Relaxed surfaces of PbCdAl7Ga7As16 (C2)

Miller indices refer to the conventional cell with roughly a = 16.2 Å, b = 11.5 Å, c = 8.2 Å, beta = 90.0°. A slab's termination, or an adsorbate's site, needn't be the most stable one. Unless it was free, the lattice is the bulk crystal's, which may come from another functional.

A (100) slab (14 Al, 32 As, 2 Cd, 14 Ga and 2 Pb atoms), relaxed in r2SCAN with the first 32 atoms held:
64
Lattice="8.0959 0 0 0 11.4963 0 0 0 28.612" pbc="T T F"
As 2.019 1.423 11.212
As 6.069 1.417 11.198
Al 4.042 11.488 11.25
Ga 8.094 0.024 11.256
Al 4.049 5.74 11.288
Ga 8.093 5.772 11.282
As 2.022 7.165 11.339
As 6.072 7.171 11.326
Ga 6.029 2.8 13.244
As 4.041 4.199 13.167
As 8.091 4.184 13.17
Al 2.057 2.804 13.252
Al 2.011 8.714 13.27
Ga 6.078 8.719 13.264
As 0 10.134 13.282
As 4.04 10.126 13.292
Ga 4.043 0.019 15.324
Al 8.091 0.032 15.324
As 2.02 1.446 15.325
As 6.066 1.446 15.323
Cd 4.043 5.618 15.324
Pb 8.091 5.831 15.324
As 2.139 7.407 15.328
As 5.947 7.407 15.32
Ga 2.058 2.8 17.404
Al 6.03 2.804 17.396
Ga 2.008 8.719 17.384
Al 6.076 8.714 17.378
As 4.046 10.126 17.356
As 8.086 10.134 17.366
As 4.046 4.199 17.481
As 8.091 4.184 17.478
As 2.097 1.908 6.913
As 6.026 1.888 6.924
As 6.075 7.336 7.083
As 2.017 7.355 7.074
Pb 0.018 0.469 7.542
Cd 4.051 0.366 7.625
Al 0.003 6.163 7.737
Ga 4.039 6.167 7.694
Ga 2.016 2.898 9.186
Al 6.076 2.892 9.177
Al 6.035 8.536 9.237
As 4.049 4.317 9.251
As 8.09 4.321 9.299
Ga 2.063 8.538 9.25
As 0.002 9.935 9.349
As 4.052 9.957 9.341
As 2.028 7.132 19.314
As 6.052 7.129 19.295
As 2.013 1.371 19.429
As 6.07 1.376 19.409
Ga 8.089 5.728 19.445
Al 4.038 5.67 19.453
Al 4.042 11.455 19.467
Ga 8.088 11.455 19.479
Al 2.022 3.295 20.914
Ga 6.056 3.288 20.921
Al 2.011 8.98 20.875
Ga 6.071 8.968 20.881
As 4.044 10.129 21.544
As 4.04 4.463 21.613
As 8.084 4.47 21.575
As 8.084 10.135 21.572

A (100) slab (14 Al, 32 As, 2 Cd, 14 Ga and 2 Pb atoms), relaxed in r2SCAN:
64
Lattice="8.0959 0 0 0 11.4963 0 0 0 30.6143" pbc="T T F"
As 2.034 1.55 7.139
As 6.05 1.585 7.104
Ga 8.074 0.5 7.728
Al 4.059 0.458 7.849
As 4.049 9.696 8.804
As 0.004 4.586 8.937
As 4.035 4.46 9.033
Al 1.96 3.121 9.096
Ga 6.127 3.15 9.083
As 8.085 9.913 9.093
Ga 6.05 8.741 9.726
Al 2.038 8.761 9.725
As 5.897 1.65 11.108
As 2.165 1.65 11.119
Al 0.001 5.588 11.119
Cd 4.03 11.294 11.141
Ga 4.035 5.567 11.165
Pb 8.077 0.137 11.387
As 2.016 7.038 11.376
As 6.067 7.025 11.387
Al 6.048 2.848 13.248
As 8.079 4.265 13.233
Ga 2.025 2.857 13.252
As 4.042 4.292 13.307
As 4.04 9.878 13.333
Ga 2.059 8.455 13.411
Al 6.023 8.463 13.403
As 8.09 9.833 13.449
As 2.012 1.318 15.202
As 6.062 1.308 15.19
Ga 8.08 5.657 15.26
Al 4.034 11.39 15.257
Al 4.038 5.642 15.357
As 2.01 7.056 15.424
As 6.06 7.066 15.412
Ga 8.088 11.405 15.354
Al 2.049 2.714 17.211
Ga 6.014 2.707 17.203
As 8.079 4.085 17.165
As 4.032 4.13 17.281
As 4.03 10.04 17.307
Al 2.025 8.596 17.367
Ga 6.048 8.605 17.362
As 8.089 10.013 17.382
As 2.005 1.277 19.228
As 6.056 1.29 19.239
Pb 8.091 5.885 19.227
Ga 4.038 11.316 19.449
Cd 4.042 5.546 19.473
As 2.175 7.398 19.506
As 5.907 7.399 19.495
Al 8.071 11.336 19.496
Ga 2.022 2.993 20.888
Al 6.034 3.012 20.89
As 8.083 4.165 21.521
Ga 1.945 8.898 21.531
Al 6.113 8.869 21.519
As 4.038 10.208 21.581
As 8.068 10.334 21.677
As 4.024 3.948 21.81
Al 4.014 6.206 22.766
Ga 8.094 6.248 22.886
As 2.022 7.333 23.511
As 6.038 7.298 23.475

A (001) slab (14 Al, 32 As, 2 Cd, 14 Ga and 2 Pb atoms), relaxed in r2SCAN with the first 32 atoms held:
64
Lattice="9.9408 0 0 3.2932 9.3795 0 0 0 28.6011" pbc="T T F"
As 4.25 8.025 11.148
Ga 6.54 1.204 11.228
Al 9.929 3.601 11.231
As 4.071 1.149 11.267
As 7.453 3.51 11.267
Ga 3.331 5.765 11.277
As 10.796 5.907 11.27
Al 6.685 8.148 11.277
As 7.279 0.031 13.291
Ga 3.311 2.318 13.292
As 10.794 2.522 13.293
As 4.164 4.62 13.295
Al 6.635 4.664 13.292
As 7.495 6.981 13.288
Ga 9.95 7.023 13.291
Pb 3.341 9.312 13.292
As 4.084 1.15 15.313
As 7.453 3.51 15.316
Al 3.332 5.771 15.306
As 10.801 5.919 15.316
Ga 6.691 8.146 15.306
Al 6.547 1.204 15.352
Ga 9.932 3.607 15.355
As 4.254 8.028 15.436
As 7.283 0.015 17.336
Cd 9.864 0.105 17.34
Al 3.286 2.339 17.336
As 10.803 2.51 17.343
As 4.164 4.631 17.335
Ga 6.626 4.673 17.34
As 7.481 6.982 17.344
Al 9.935 7.051 17.343
As 4.209 8.102 6.693
As 4.006 1.281 7.073
As 7.371 3.639 7.082
As 10.704 6.028 7.077
Ga 6.38 8.463 7.64
Ga 9.713 3.913 7.746
Al 3.138 6.174 7.652
Al 6.326 1.523 7.75
Cd 3.342 9.309 8.907
Al 3.297 2.338 9.174
Ga 6.634 4.67 9.19
Al 9.94 7.045 9.179
As 0.859 2.404 9.29
As 4.17 4.643 9.263
As 7.475 6.986 9.275
As 10.678 9.368 9.275
As 7.479 3.46 19.345
As 4.266 7.991 19.292
As 4.09 1.118 19.351
Ga 6.56 1.156 19.362
Al 9.958 3.554 19.373
Ga 3.351 5.722 19.418
As 10.808 5.871 19.353
Al 6.714 8.103 19.429
Ga 3.121 2.674 20.909
Al 6.399 4.976 20.875
Ga 9.677 7.316 20.908
Pb 9.788 0.189 21.075
As 7.153 0.138 21.582
As 10.73 2.65 21.578
As 4.082 4.774 21.587
As 7.376 7.088 21.576

A (22-1) slab (21 Al, 48 As, 3 Cd, 21 Ga and 3 Pb atoms), relaxed in r2SCAN with the first 32 atoms held:
96
Lattice="9.9408 0 0 -3.3009 18.7149 0 0 0 24.9278" pbc="T T F"
As 2.42 14.067 11.267
Ga 3.291 16.337 11.315
As 5.727 2.31 11.374
Al 6.585 4.635 11.396
As 5.948 9.324 11.387
As -0.786 11.636 11.435
Ga 6.686 11.697 11.407
Al -0.005 13.987 11.419
As 5.77 16.322 11.418
Al 6.587 18.652 11.435
Ga 3.252 2.233 11.493
As 9.039 4.6 11.455
As 2.325 6.775 11.508
Ga -0.112 6.947 11.47
Pb 3.238 9.274 11.471
As -0.882 18.627 11.471
As 2.429 17.578 13.288
As 9.07 1.111 13.449
Al 6.594 1.187 13.388
As 5.718 5.821 13.392
As 5.939 12.822 13.429
Cd 3.359 12.864 13.35
Al 6.675 15.135 13.396
Ga -0.047 3.446 13.455
As 2.414 3.429 13.493
Al 3.247 5.756 13.525
As -0.917 8.109 13.49
Ga 6.57 8.127 13.452
Al -0.106 10.433 13.489
As -0.802 15.141 13.462
Ga -0.03 17.475 13.465
As 2.328 10.484 13.66
As 2.45 7.054 6.813
As 6.081 2.235 7.138
As 2.476 13.898 7.114
As -0.641 4.531 7.212
As 5.873 9.214 7.206
As -0.792 11.534 7.206
As 5.78 16.163 7.199
As -0.889 18.275 7.186
Pb 3.468 1.958 7.743
Ga 3.497 9.008 7.707
Al 0.282 6.732 7.791
Al 3.442 15.995 7.836
Ga 6.982 4.413 7.864
Al 6.827 11.334 7.879
Ga 0.17 13.662 7.859
Ga 6.71 18.274 7.887
Cd 3.238 5.961 9.108
As 2.415 10.588 9.235
Al 6.669 8.159 9.284
Ga -0.05 10.517 9.342
Al 3.248 12.926 9.261
Ga 6.541 15.177 9.349
As 2.393 17.57 9.35
As 9.038 1.14 9.437
Ga 6.568 1.164 9.351
Al -0.094 3.487 9.374
As 5.85 5.856 9.392
As -0.808 8.17 9.424
As 5.728 12.851 9.409
As -0.926 15.155 9.436
Al -0.082 17.468 9.422
As 2.348 3.505 9.569
As 5.743 2.34 15.36
Ga 6.559 4.642 15.447
As 5.706 9.337 15.435
As 5.904 16.385 15.418
As -0.83 18.677 15.448
Al 3.312 2.301 15.535
As 9.055 4.616 15.464
Al -0.072 6.946 15.546
As 2.412 6.939 15.511
As -0.911 11.637 15.496
Al 6.564 11.665 15.514
As 2.293 13.894 15.537
Ga -0.008 0.066 15.573
Ga 3.239 9.248 15.596
Ga -0.14 13.998 15.595
Pb 3.199 16.401 15.673
Al 6.821 7.799 16.948
Al 0.267 3.1 17.009
Ga 3.568 5.437 17.018
Ga 0.204 10.112 17.022
Al 3.452 12.433 17.031
Ga 6.781 14.795 17.022
Al 0.086 17.167 17.125
Cd 6.839 0.923 17.263
As 5.897 5.663 17.613
As -0.806 8.002 17.647
As 5.788 12.677 17.628
As 2.592 3.336 17.651
As 2.521 10.293 17.718
As -0.87 15.009 17.727
As 9.398 0.98 17.758
As 2.328 17.402 18.007

A (221) slab (21 Al, 48 As, 3 Cd, 21 Ga and 3 Pb atoms), relaxed in r2SCAN with the first 32 atoms held:
96
Lattice="9.9408 0 0 3.2856 18.7095 0 0 0 24.8175" pbc="T T F"
As 7.497 3.57 11.269
Cd 9.856 17.566 11.33
As 0.774 1.129 11.442
Ga 3.243 1.123 11.375
Ga 9.955 3.468 11.445
As 4.156 5.817 11.427
Ga 6.635 5.899 11.363
Ga 3.329 8.15 11.435
As 7.495 10.521 11.384
Ga 6.649 12.829 11.431
As 7.276 17.518 11.405
As 10.808 8.125 11.469
Ga 9.971 10.456 11.511
As 4.194 12.805 11.466
Ga 3.39 15.135 11.468
As 10.894 15.188 11.636
As 7.506 7.069 13.309
As 3.982 2.32 13.424
Al 3.25 4.692 13.441
Al 6.629 9.332 13.361
As 7.5 14.028 13.402
Al 6.634 16.349 13.437
Pb 6.691 2.272 13.509
As 10.727 4.631 13.469
Al 9.93 6.978 13.453
As 4.152 9.317 13.457
Al 3.334 11.647 13.473
As 10.804 11.629 13.513
Al 9.972 13.946 13.524
As 4.18 16.316 13.497
As 10.886 18.481 13.549
Al 3.38 18.655 13.508
As 10.807 7.731 7.138
As 7.097 10.369 7.083
As 10.695 15.183 7.081
As 0.817 1.07 7.215
As 7.472 3.458 7.184
As 4.17 5.68 7.24
As 3.923 12.744 7.248
As 7.354 17.43 7.224
Cd 9.617 9.995 7.592
Ga 6.258 12.459 7.818
Ga 9.696 17.286 7.845
Ga 3.121 0.852 7.886
Ga 9.778 3.186 7.914
Ga 6.489 5.549 7.888
Ga 3.126 7.771 7.887
Ga 3.042 14.899 7.867
Al 6.659 2.367 9.229
Al 0.041 0.027 9.313
As 7.55 0.112 9.259
Al 3.378 4.686 9.346
Al 10.049 7.012 9.339
Al 6.64 9.406 9.28
Al 6.562 16.422 9.331
As 4.196 2.359 9.444
As 7.557 7.095 9.397
As 10.86 11.412 9.437
Al 3.348 11.67 9.404
Pb 9.993 13.931 9.407
As 7.28 14.046 9.386
As 4.1 16.387 9.443
As 0.906 4.673 9.498
As 4.177 9.331 9.456
As 7.524 10.598 15.3
As 7.516 17.521 15.447
As 0.911 1.124 15.513
Ga 3.378 1.137 15.548
As 4.093 5.837 15.459
Ga 3.273 8.144 15.47
As 10.735 8.164 15.475
As 4.172 12.843 15.474
Ga 6.662 12.92 15.475
Ga 3.347 15.184 15.549
As 10.805 15.156 15.528
Ga 10.057 3.465 15.573
Cd 6.72 6.009 15.6
Ga 9.983 10.515 15.555
Ga 9.99 17.497 15.635
As 7.612 3.534 15.744
Al 3.097 4.308 17.014
Al 3.019 11.369 17.011
Al 6.402 16.024 16.997
Al 6.465 1.908 17.111
Al 9.826 6.635 17.121
Al 9.689 13.655 17.051
Al 13.025 18.322 17.055
Pb 6.495 9.071 17.266
As 7.351 13.879 17.645
As 4.113 2.182 17.652
As 0.795 4.473 17.74
As 3.839 9.176 17.693
As 10.649 11.529 17.713
As 4.084 16.202 17.683
As 10.71 18.495 17.78
As 7.602 6.832 18.076
